Relaxed structures from a DFT study of these cases:
- Cl in place of one Co atom in the top plane of the Co/Si-terminated CoSi2(110) surface
- Cl in place of one Co atom 1.9 Å below the Co/Si-terminated CoSi2(110) surface
- Cl in place of one Co atom 3.8 Å below the Co/Si-terminated CoSi2(110) surface

They can include metastable forms, forms that only their symmetry keeps from distorting, and reference structures, such as a clean host or a free molecule. Many lattices were held, and may come from another functional. Learned potentials proposed many of the starting structures, and made any amorphous part.

A slab (1 Cl, 23 Co and 48 Si atoms), relaxed in rev-vdW-DF2 with the first 24 atoms held:
72
Lattice="9.2596 0 0 -3.0865 8.73 0 0 0 23" pbc="T T F"
Si 0.772 1.091 5.5
Co 3.086 1.091 5.5
Si 5.401 1.091 5.5
Co 0 3.274 5.5
Si 2.315 3.274 5.5
Si 6.945 3.274 5.5
Si -0.772 5.456 5.5
Si 3.858 5.456 5.5
Co 6.173 5.456 5.5
Si 0.772 7.639 5.5
Co 3.086 7.639 5.5
Si 5.402 7.639 5.5
Co 0 0 7.39
Si 2.315 0 7.39
Si 6.945 0 7.39
Si -0.772 2.183 7.39
Si 3.858 2.183 7.39
Co 6.173 2.183 7.39
Si 0.772 4.365 7.39
Co 3.087 4.365 7.39
Si 5.401 4.365 7.39
Si -2.315 6.548 7.39
Co 0 6.548 7.39
Si 2.315 6.548 7.39
Si 0.765 1.085 9.298
Co 3.088 1.092 9.268
Si 5.4 1.09 9.286
Co -0.003 3.277 9.272
Si 2.316 3.276 9.287
Si 6.942 3.274 9.284
Si -0.763 5.458 9.285
Si 3.865 5.46 9.275
Co 6.181 5.461 9.286
Si 0.778 7.639 9.283
Co 3.095 7.644 9.306
Si 5.416 7.654 9.312
Si 8.468 2.17 11.138
Si -0.775 8.723 11.142
Co 0.005 0.008 11.227
Si 3.84 2.183 11.17
Co 6.152 2.177 11.173
Si 0.79 4.356 11.163
Co 3.101 4.383 11.174
Si 5.41 4.37 11.174
Si -2.296 6.544 11.167
Co 0.029 6.544 11.175
Si 2.342 6.568 11.216
Si 3.849 8.71 11.214
Co 3.032 1.062 13.014
Co 0.011 3.215 12.981
Si 5.339 1.107 13.067
Si 2.316 3.256 13.069
Si 6.929 3.283 13.067
Si -0.741 5.414 13.053
Si 3.859 5.408 13.118
Co 6.164 5.502 13.052
Si 0.757 7.617 13.095
Si 5.43 7.657 13.12
Co 3.106 7.644 13.181
Si 0.69 0.986 13.313
Si 7.059 0.077 14.909
Co 6.194 2.146 14.913
Si -0.801 2.34 14.947
Co 3.053 4.289 14.943
Si 2.215 6.401 14.852
Si -0.663 8.711 14.945
Si 3.868 2.098 14.982
Si 0.729 4.283 14.981
Si 5.366 4.313 14.96
Si 7.018 6.145 15.032
Co -0.057 6.504 14.974
Cl 4.754 7.854 16.65

A slab (1 Cl, 23 Co and 48 Si atoms), relaxed in rev-vdW-DF2 with the first 24 atoms held:
72
Lattice="9.2596 0 0 -3.0865 8.73 0 0 0 23" pbc="T T F"
Si 0.772 1.091 5.5
Co 3.086 1.091 5.5
Si 5.401 1.091 5.5
Co 0 3.274 5.5
Si 2.315 3.274 5.5
Si 6.945 3.274 5.5
Si -0.772 5.456 5.5
Si 3.858 5.456 5.5
Co 6.173 5.456 5.5
Si 0.772 7.639 5.5
Co 3.086 7.639 5.5
Si 5.402 7.639 5.5
Co 0 0 7.39
Si 2.315 0 7.39
Si 6.945 0 7.39
Si -0.772 2.183 7.39
Si 3.858 2.183 7.39
Co 6.173 2.183 7.39
Si 0.772 4.365 7.39
Co 3.087 4.365 7.39
Si 5.401 4.365 7.39
Si -2.315 6.548 7.39
Co 0 6.548 7.39
Si 2.315 6.548 7.39
Si 0.774 1.093 9.281
Co 3.094 1.091 9.27
Si 5.403 1.093 9.289
Co -0.001 3.281 9.27
Si 2.317 3.276 9.287
Si 6.939 3.275 9.291
Si -0.769 5.457 9.289
Si 3.861 5.459 9.284
Co 6.175 5.46 9.289
Si 0.776 7.633 9.292
Co 3.09 7.641 9.289
Si 5.413 7.654 9.305
Si 8.47 2.18 11.139
Si -0.766 8.711 11.139
Co 0.02 0.026 11.195
Si 3.847 2.181 11.175
Co 6.158 2.184 11.182
Si 0.777 4.352 11.176
Co 3.096 4.375 11.184
Si 5.41 4.374 11.194
Co 0.01 6.532 11.183
Si 6.942 6.537 11.186
Si 2.323 6.556 11.194
Si 3.853 8.722 11.186
Co 3.029 1.056 13.003
Co -0.01 3.205 13.003
Si 5.358 1.086 13.061
Si 2.299 3.247 13.08
Si 6.902 3.256 13.108
Si -0.757 5.41 13.061
Si 3.83 5.412 13.147
Co 6.155 5.497 13.085
Si 0.774 7.59 13.108
Co 3.135 7.632 13.084
Si 5.407 7.641 13.057
Si 0.684 0.962 13.313
Si 8.448 2.286 14.943
Co 3.037 4.289 14.943
Si -0.657 8.723 14.942
Co 6.18 2.049 14.973
Si 3.829 2.105 14.979
Si 0.713 4.308 14.979
Si 5.378 4.259 14.969
Co -0.123 6.506 14.973
Si 2.227 6.487 14.97
Si 6.912 6.203 15.111
Si 3.549 8.582 15.11
Cl 5.358 7.569 16.334

A slab (1 Cl, 23 Co and 48 Si atoms), relaxed in rev-vdW-DF2 with the first 24 atoms held:
72
Lattice="9.2596 0 0 -3.0865 8.73 0 0 0 23" pbc="T T F"
Si 0.772 1.091 5.5
Co 3.086 1.091 5.5
Si 5.401 1.091 5.5
Co 0 3.274 5.5
Si 2.315 3.274 5.5
Si 6.945 3.274 5.5
Si -0.772 5.456 5.5
Si 3.858 5.456 5.5
Co 6.173 5.456 5.5
Si 0.772 7.639 5.5
Co 3.086 7.639 5.5
Si 5.402 7.639 5.5
Co 0 0 7.39
Si 2.315 0 7.39
Si 6.945 0 7.39
Si -0.772 2.183 7.39
Si 3.858 2.183 7.39
Co 6.173 2.183 7.39
Si 0.772 4.365 7.39
Co 3.087 4.365 7.39
Si 5.401 4.365 7.39
Si -2.315 6.548 7.39
Co 0 6.548 7.39
Si 2.315 6.548 7.39
Si 0.767 1.071 9.305
Co 3.087 1.091 9.284
Si 5.406 1.111 9.305
Si 6.957 3.244 9.275
Co 0.006 3.27 9.285
Si 2.332 3.285 9.304
Si -0.74 5.454 9.275
Si 3.826 5.458 9.275
Co 6.173 5.456 9.333
Si 0.754 7.628 9.304
Co 3.081 7.643 9.285
Si 5.389 7.669 9.275
Si 5.338 4.275 11.032
Si -2.252 6.638 11.032
Si 2.338 0.033 11.184
Si 6.91 0.012 11.162
Si 3.836 2.15 11.184
Si -0.737 2.171 11.162
Si 0.795 4.338 11.162
Co 3.124 4.379 11.25
Co -0.038 6.533 11.25
Si 2.292 6.575 11.162
Co 6.175 2.223 11.251
Co 6.171 8.69 11.251
Co -0.012 3.285 13.045
Co 3.099 7.628 13.045
Co 3.086 1.091 13.06
Si 0.784 1.109 13.167
Si 5.389 1.074 13.167
Si 7.041 2.986 13.177
Si 2.304 3.256 13.166
Si 3.558 5.449 13.176
Si -0.472 5.464 13.175
Si 0.782 7.657 13.166
Si 5.305 7.927 13.176
Cl 6.173 5.456 13.442
Co 9.217 0.04 15.046
Si 2.381 0.099 15.045
Si 3.792 2.084 15.045
Co 6.215 2.142 15.046
Co 3.044 4.385 15.043
Co 0.043 6.528 15.043
Si -0.694 2.275 15.093
Si 0.719 4.273 15.091
Si 2.368 6.64 15.091
Si 3.78 8.638 15.093
Si 5.149 3.999 15.615
Si -2.063 6.913 15.613

A slab (1 Cl, 23 Co and 48 Si atoms), relaxed in rev-vdW-DF2 with the first 24 atoms held:
72
Lattice="9.2596 0 0 -3.0865 8.73 0 0 0 23" pbc="T T F"
Si 0.772 1.091 5.5
Co 3.086 1.091 5.5
Si 5.401 1.091 5.5
Co 0 3.274 5.5
Si 2.315 3.274 5.5
Si 6.945 3.274 5.5
Si -0.772 5.456 5.5
Si 3.858 5.456 5.5
Co 6.173 5.456 5.5
Si 0.772 7.639 5.5
Co 3.086 7.639 5.5
Si 5.402 7.639 5.5
Co 0 0 7.39
Si 2.315 0 7.39
Si 6.945 0 7.39
Si -0.772 2.183 7.39
Si 3.858 2.183 7.39
Co 6.173 2.183 7.39
Si 0.772 4.365 7.39
Co 3.087 4.365 7.39
Si 5.401 4.365 7.39
Si -2.315 6.548 7.39
Co 0 6.548 7.39
Si 2.315 6.548 7.39
Si 0.766 1.072 9.296
Co 3.084 1.094 9.289
Si 5.399 1.099 9.284
Co 0.017 3.267 9.293
Si 2.333 3.289 9.302
Si 6.952 3.269 9.266
Co 6.167 5.446 9.336
Si -0.77 5.452 9.261
Si 3.849 5.453 9.279
Si 0.751 7.629 9.297
Co 3.069 7.641 9.295
Si 5.394 7.638 9.259
Si 2.31 0.01 11.155
Si 6.926 0.015 11.157
Si -0.759 2.145 11.154
Si 3.858 2.187 11.154
Co 6.176 2.204 11.166
Si 0.815 4.369 11.157
Co 3.132 4.387 11.208
Co -0.056 6.528 11.182
Si 2.279 6.545 11.168
Si 6.927 6.531 11.209
Co 6.162 8.679 11.188
Si 5.426 4.386 11.254
Co 3.092 1.105 13.046
Co 0.005 3.288 13.007
Si 6.99 3.265 13.029
Si 0.76 7.637 13.049
Co 3.107 7.601 13.047
Si 0.761 1.107 13.071
Si 5.412 1.074 13.062
Si 2.315 3.31 13.12
Si -0.817 5.435 13.069
Si 3.902 5.437 13.133
Si 5.4 7.617 13.075
Si 6.845 6.44 14.757
Si 6.937 0.085 14.897
Si -0.74 2.16 14.944
Si 3.903 2.223 14.87
Co 6.194 2.269 14.856
Si 0.775 4.337 14.946
Co -0.075 6.535 14.892
Si 2.181 6.565 14.869
Si -0.796 8.694 14.867
Co 6.177 8.695 14.898
Co 3.089 4.421 14.99
Si 5.491 4.436 15.031
Cl 4.363 4.878 16.931

A slab (1 Cl, 23 Co and 48 Si atoms), relaxed in rev-vdW-DF2 with the first 24 atoms held:
72
Lattice="9.2596 0 0 -3.0865 8.73 0 0 0 23" pbc="T T F"
Si 0.772 1.091 5.5
Co 3.086 1.091 5.5
Si 5.401 1.091 5.5
Co 0 3.274 5.5
Si 2.315 3.274 5.5
Si 6.945 3.274 5.5
Si -0.772 5.456 5.5
Si 3.858 5.456 5.5
Co 6.173 5.456 5.5
Si 0.772 7.639 5.5
Co 3.086 7.639 5.5
Si 5.402 7.639 5.5
Co 0 0 7.39
Si 2.315 0 7.39
Si 6.945 0 7.39
Si -0.772 2.183 7.39
Si 3.858 2.183 7.39
Co 6.173 2.183 7.39
Si 0.772 4.365 7.39
Co 3.087 4.365 7.39
Si 5.401 4.365 7.39
Si -2.315 6.548 7.39
Co 0 6.548 7.39
Si 2.315 6.548 7.39
Si 0.849 1.2 9.089
Si 5.324 7.53 9.089
Co 3.064 1.082 9.314
Si 5.379 1.128 9.291
Co -0.001 3.249 9.314
Si 2.338 3.307 9.312
Si 6.903 3.283 9.292
Si -0.73 5.447 9.291
Si 3.835 5.423 9.312
Co 6.174 5.481 9.314
Si 0.794 7.603 9.291
Co 3.109 7.648 9.315
Si 2.61 0.003 11.226
Si 3.868 2.195 11.244
Co 6.184 2.174 11.248
Si -0.868 2.462 11.226
Si 0.78 4.379 11.244
Co 3.086 4.365 11.226
Si 5.392 4.352 11.243
Si 7.04 6.27 11.226
Si 2.305 6.534 11.244
Co -0.011 6.556 11.248
Si 3.562 8.728 11.227
Cl 9.258 0 11.349
Co 3.057 1.079 13.099
Co -0.003 3.242 13.1
Co 6.174 5.489 13.098
Co 3.116 7.652 13.101
Si 5.389 1.124 13.243
Si 2.343 3.313 13.188
Si 6.91 3.275 13.243
Si 3.83 5.416 13.188
Si -0.739 5.456 13.242
Si 0.783 7.609 13.242
Si 0.868 1.227 13.595
Si 5.305 7.503 13.598
Si 3.803 2.136 15.099
Co 6.15 2.198 15.086
Si 0.748 4.303 15.095
Co 3.087 4.365 15.06
Si 5.427 4.432 15.099
Co 0.018 6.535 15.084
Si 2.364 6.589 15.094
Co 0.001 0 15.176
Si 2.43 0.034 15.183
Si -0.783 2.298 15.178
Si 6.953 6.426 15.182
Si 3.746 8.703 15.178
